Relaxed crystal structures

Y12Cu5Sn (Immm), relaxed in r2SCAN:
{"group": "Immm", "cell": {"a": 9.499, "b": 9.732, "c": 10.117}, "sites": [["Y", "8l", 0, 0.1923, 0.2221], ["Y", "8m", 0.3038, 0, 0.3212], ["Y", "8n", 0.2847, 0.1798, 0], ["Cu", "2a", 0, 0, 0], ["Cu", "4g", 0, 0.3617, 0], ["Cu", "4j", 0.5, 0, 0.1205], ["Sn", "2c", 0.5, 0.5, 0]]}

Y2Ir3Cu (R-3m), relaxed in r2SCAN:
{"group": "R-3m", "cell": {"a": 5.405, "c": 12.349}, "sites": [["Y", "6c", 0, 0, 0.374], ["Cu", "3a", 0, 0, 0], ["Ir", "9d", 0.5, 0, 0.5]]}

Y3Ir5Cu (P-3m1), relaxed in r2SCAN:
{"group": "P-3m1", "cell": {"a": 5.384, "c": 12.565}, "sites": [["Y", "2c", 0, 0, 0.3744], ["Y", "2d", "1/3", "2/3", 0.0403], ["Y", "2d", "1/3", "2/3", 0.292], ["Cu", "2d", "1/3", "2/3", 0.6629], ["Ir", "1a", 0, 0, 0], ["Ir", "3f", 0.5, 0, 0.5], ["Ir", "6i", 0.8312, 0.1688, 0.1691]]}

Y2Os3Cu (R-3m), relaxed in r2SCAN:
{"group": "R-3m", "cell": {"a": 5.257, "c": 13.156}, "sites": [["Y", "6c", 0, 0, 0.378], ["Cu", "3a", 0, 0, 0], ["Os", "9d", 0.5, 0, 0.5]]}

Y2Pt3Cu (R-3m), relaxed in r2SCAN:
{"group": "R-3m", "cell": {"a": 5.489, "c": 12.448}, "sites": [["Y", "6c", 0, 0, 0.3731], ["Cu", "3a", 0, 0, 0], ["Pt", "9d", 0.5, 0, 0.5]]}

YIrCu (Imma), relaxed in MS2:
{"group": "Imma", "cell": {"a": 4.975, "b": 5.46, "c": 7.391}, "sites": [["Y", "4e", 0, 0.25, 0.6246], ["Ir", "4a", 0, 0, 0], ["Cu", "4c", 0.25, 0.25, 0.25]]}

Y2Ir3Cu (P63/mmc), relaxed in r2SCAN:
{"group": "P6_3/mmc", "cell": {"a": 5.401, "c": 8.291}, "sites": [["Y", "4f", "1/3", "2/3", 0.0638], ["Ir", "6h", 0.833, 0.666, 0.25], ["Cu", "2a", 0, 0, 0]]}

Y3CuH4 (P4/mmm), relaxed in MS2:
{"group": "P4/mmm", "cell": {"a": 3.586, "c": 8.72}, "sites": [["Cu", "1a", 0, 0, 0], ["Y", "2h", 0.5, 0.5, 0.1974], ["Y", "1b", 0, 0, 0.5], ["H", "4i", 0, 0.5, 0.3491]]}

YCuC (P42/mmc), relaxed in MS2:
{"group": "P4_2/mmc", "cell": {"a": 3.743, "c": 6.718}, "sites": [["Y", "2e", 0, 0, 0.25], ["Cu", "2b", 0.5, 0.5, 0], ["C", "2c", 0, 0.5, 0]]}

YPtCu (Pnma), relaxed in MS2:
{"group": "Pnma", "cell": {"a": 6.83, "b": 4.189, "c": 7.692}, "sites": [["Y", "4c", 0.0164, 0.25, 0.6968], ["Cu", "4c", 0.1589, 0.25, 0.0766], ["Pt", "4c", 0.2726, 0.25, 0.3962]]}

Y2Ir3Cu (P4332), relaxed in r2SCAN:
{"group": "P4_332", "cell": {"a": 7.472}, "sites": [["Y", "8c", 0.0018, 0.0018, 0.0018], ["Cu", "4b", 0.625, 0.625, 0.625], ["Ir", "12d", 0.125, 0.374, 0.876]]}

Y8Ir13Cu3 (R-3m), relaxed in r2SCAN:
{"group": "R-3m", "cell": {"a": 10.784, "c": 12.516}, "sites": [["Y", "6c", 0, 0, 0.374], ["Y", "18h", 0.5, 0.5, 0.3744], ["Ir", "3a", 0, 0, 0], ["Cu", "9e", 0.5, 0, 0], ["Ir", "18g", 0.251, 0, 0.5], ["Ir", "18h", 0.249, 0.751, 0.4994]]}

Y2Rh3Cu (R-3m), relaxed in MS2:
{"group": "R-3m", "cell": {"a": 5.377, "c": 12.258}, "sites": [["Y", "6c", 0, 0, 0.3721], ["Cu", "3a", 0, 0, 0], ["Rh", "9d", 0.5, 0, 0.5]]}

Y2CuP2 (P63/mmc), relaxed in r2SCAN:
{"group": "P6_3/mmc", "cell": {"a": 3.969, "c": 14.233}, "sites": [["Y", "4f", "1/3", "2/3", 0.6098], ["Cu", "2b", 0, 0, 0.25], ["P", "2a", 0, 0, 0], ["P", "2c", "1/3", "2/3", 0.25]]}

Y3CuP3 (P63/mmc), relaxed in r2SCAN:
{"group": "P6_3/mmc", "cell": {"a": 3.991, "c": 20.706}, "sites": [["Y", "2a", 0, 0, 0], ["Y", "4f", "1/3", "2/3", 0.653], ["P", "4f", "1/3", "2/3", 0.0794], ["P", "2b", 0, 0, 0.25], ["Cu", "2c", "1/3", "2/3", 0.25]]}
